Relaxed surfaces of Sr5Cu2O8 (I4/mmm)

Miller indices refer to the conventional cell with roughly a = 8.2 Å, c = 6.6 Å. A slab's termination, or an adsorbate's site, needn't be the most stable one. Unless it was free, the lattice is the bulk crystal's, which may come from another functional.

A (101) slab with H added as an adsorbate (Cu4HO16Sr10, net moment 1 μB), relaxed in RPBE with the first 21 atoms held:
31
Lattice="6.7208 0 0 1.654 6.5142 0 0 0 25.7242" pbc="T T F"
O 7.081 5.508 6.67
Sr 7.155 3.33 7.584
Sr 4.988 6.115 7.584
Cu 8.301 6.457 7.687
O 5.384 1.426 7.894
O 2.707 4.868 7.894
O 1.342 1.044 8.538
Sr 3.286 2.556 9.188
O 5.444 4.235 9.232
O 3.856 0.197 10.293
O 1.14 3.689 10.293
Cu 6.662 5.182 10.348
Sr 6.134 1.85 10.412
Sr 3.302 5.491 10.412
O 7.832 6.092 11.566
O 3.851 2.995 11.658
Sr 3.894 0.723 12.812
Sr 1.659 3.597 12.812
O 6.173 2.376 12.931
Cu 5.021 3.905 12.876
O 3.822 5.398 12.931
O 6.208 4.829 14.055
Sr 8.37 6.504 14.128
O 1.812 1.409 14.851
O 4.681 1.265 15.366
Cu 3.303 2.569 15.409
O 2.379 4.225 15.362
Sr 6.781 3.044 15.761
Sr 4.627 5.825 15.767
O 5.646 4.39 17.412
H 5.481 4.255 18.354

A (101) slab with H added as an adsorbate (Cu4HO16Sr10, net moment 1 μB), relaxed in RPBE with the first 21 atoms held:
31
Lattice="6.7208 0 0 1.654 6.5142 0 0 0 25.7242" pbc="T T F"
O 7.081 5.508 6.67
Sr 7.155 3.33 7.584
Sr 4.988 6.115 7.584
Cu 8.301 6.457 7.687
O 5.384 1.426 7.894
O 2.707 4.868 7.894
O 1.342 1.044 8.538
Sr 3.286 2.556 9.188
O 5.444 4.235 9.232
O 3.856 0.197 10.293
O 1.14 3.689 10.293
Cu 6.662 5.182 10.348
Sr 6.134 1.85 10.412
Sr 3.302 5.491 10.412
O 7.832 6.092 11.566
O 3.851 2.995 11.658
Sr 3.894 0.723 12.812
Sr 1.659 3.597 12.812
O 6.173 2.376 12.931
Cu 5.021 3.905 12.876
O 3.822 5.398 12.931
Sr 0.119 0.041 14.046
O 6.208 4.855 13.98
O 2.046 1.574 14.711
O 2.199 4.465 15.328
Cu 3.223 2.835 15.628
O 5.106 0.671 15.721
Sr 6.834 3.101 15.668
Sr 4.55 5.697 15.711
H 4.902 1.401 16.341
O 4.679 3.479 16.575
